Relaxed point defects in Sr9Sn3O2 (P-3m1)

Each is one defect in a periodic cell, named by the atoms that it adds and removes. Nearby atoms may have rearranged, and its site needn't be the most stable one. Unless it was free, the lattice is the bulk crystal's, which may come from another functional.

O in place of one Sn atom (O9Sn11Sr36, charge -1, atomic moments summing to 0.3 μB), relaxed in r2SCAN:
56
Lattice="-7.3854 0 9.0531 -7.3854 0 -9.0531 0 -12.7919 0" pbc="T T T"
Sr -7.361 -6.24 -8.918
O -7.436 -8.508 -7.668
O -8.413 -0.576 -7.522
Sr -7.761 -11.108 -6.722
Sr -6.148 -1.197 -6.711
Sr -5.586 -7.762 -6.131
Sn -7.396 -4.339 -5.973
Sr -9.074 -7.609 -5.94
Sr -9.654 -1.19 -5.653
Sr -5.263 -11.827 -3.184
Sr -3.747 -8.581 -3.058
Sn -7.362 -8.478 -2.953
Sr -5.709 -5.41 -3.037
Sr -9.013 -11.462 -2.939
Sr -11.077 -8.523 -2.937
Sr -9.273 -5.196 -2.876
Sn -11.05 -2.21 -2.88
Sr -7.289 -2.155 -2.934
Sn -3.481 -2.053 -2.834
O -11.017 -10.641 -1.545
O -3.644 -10.573 -1.536
O -7.336 -4.239 -1.466
Sr -13.011 -9.575 -0.159
Sr -12.562 -3.432 -0.184
Sr -5.255 -3.181 -0.162
Sn -7.376 -12.764 -0.07
Sr -5.604 -9.744 -0.111
Sr -1.987 -9.144 -0.125
Sr -10.951 -0.013 -0.058
Sn -11.054 -6.453 0.021
Sr -7.32 -6.375 0.015
Sn -3.756 -6.348 -0.005
Sr -9.302 -9.507 0.056
Sr -9.005 -3.125 0.175
Sr -3.239 -12.668 0.282
Sr -1.445 -2.739 0.278
O -7.394 -8.533 1.471
O -11.09 -2.168 1.468
O -3.746 -2.148 1.557
Sr -5.769 -1.183 2.692
Sn -11.113 -10.667 2.901
Sr -5.523 -7.602 2.878
Sr -3.708 -4.33 2.857
Sr -7.467 -10.612 2.956
Sn -3.759 -10.607 3.006
Sr -9.126 -7.359 3.006
Sn -7.405 -4.278 3.033
Sr -11.177 -4.187 3.027
Sr -9.651 -0.997 3.179
Sr -5.236 -11.783 5.908
Sn -7.381 -8.505 5.994
Sr -5.728 -5.432 5.968
Sr -7.239 -2.247 6.021
Sr -9.057 -11.568 6.286
Sr -9.309 -5.165 6.329
O -7.294 -4.256 7.602

O in place of one Sn atom (O9Sn11Sr36, charge +1, atomic moments summing to 0.2 μB), loosely relaxed in r2SCAN:
56
Lattice="-7.3854 0 9.0531 -7.3854 0 -9.0531 0 -12.7919 0" pbc="T T T"
O -7.399 -8.516 -7.642
Sr -7.432 -10.677 -6.271
Sr -9.37 -7.572 -6.332
Sr -9.155 -1.222 -6.249
Sr -5.735 -7.414 -6.116
Sn -7.359 -4.252 -6.106
Sr -5.344 -0.987 -5.923
Sr -9.683 -11.956 -3.19
Sr -11.219 -8.629 -3.081
Sr -9.137 -5.177 -3.137
Sr -5.493 -4.863 -3.11
Sn -11.089 -2.203 -3.012
Sn -3.659 -2.109 -3.042
Sr -7.368 -1.994 -2.836
Sr -5.956 -11.192 -2.588
Sr -4.257 -8.45 -2.644
O -11.05 -10.666 -1.563
O -7.36 -4.265 -1.581
O -6.502 -9.053 -1.455
O -3.709 -10.647 -1.424
Sr -8.725 -9.696 -0.396
Sr -7.136 -6.754 -0.375
Sr -1.629 -9.67 -0.282
Sn -11.017 -6.423 -0.115
Sr -1.91 -3.298 -0.108
Sr -3.659 -0.077 -0.11
Sr -11.005 -12.751 0.037
Sn -3.682 -6.342 -0.038
Sr -9.241 -3.378 -0.045
Sr -12.996 -3.051 0.043
Sn -0.009 -0.032 0.004
Sr -12.661 -9.502 0.057
Sr -5.645 -3.249 0.107
Sn -7.394 -0.064 0.055
Sr -5.233 -9.656 0.435
O -3.695 -2.168 1.447
O -7.374 -8.544 1.519
O -11.064 -2.122 1.476
Sr -9.361 -7.599 2.709
Sr -11.049 -4.187 2.864
Sr -3.715 -4.186 2.948
Sr -9.142 -1.183 2.862
Sn -11.207 -10.58 2.991
Sr -7.484 -10.572 3.038
Sr -5.855 -7.283 3.046
Sn -7.433 -4.246 3.002
Sr -5.381 -0.99 3.005
Sn -3.632 -10.723 3.076
Sr -9.66 -11.642 5.841
Sn -7.368 -8.495 5.995
Sr -9.088 -5.459 5.977
Sr -5.515 -5.208 6.142
Sr -7.484 -2.164 6.056
Sr -5.774 -11.661 6.253
O -7.392 -4.273 7.525
Sr -7.339 -6.38 8.988
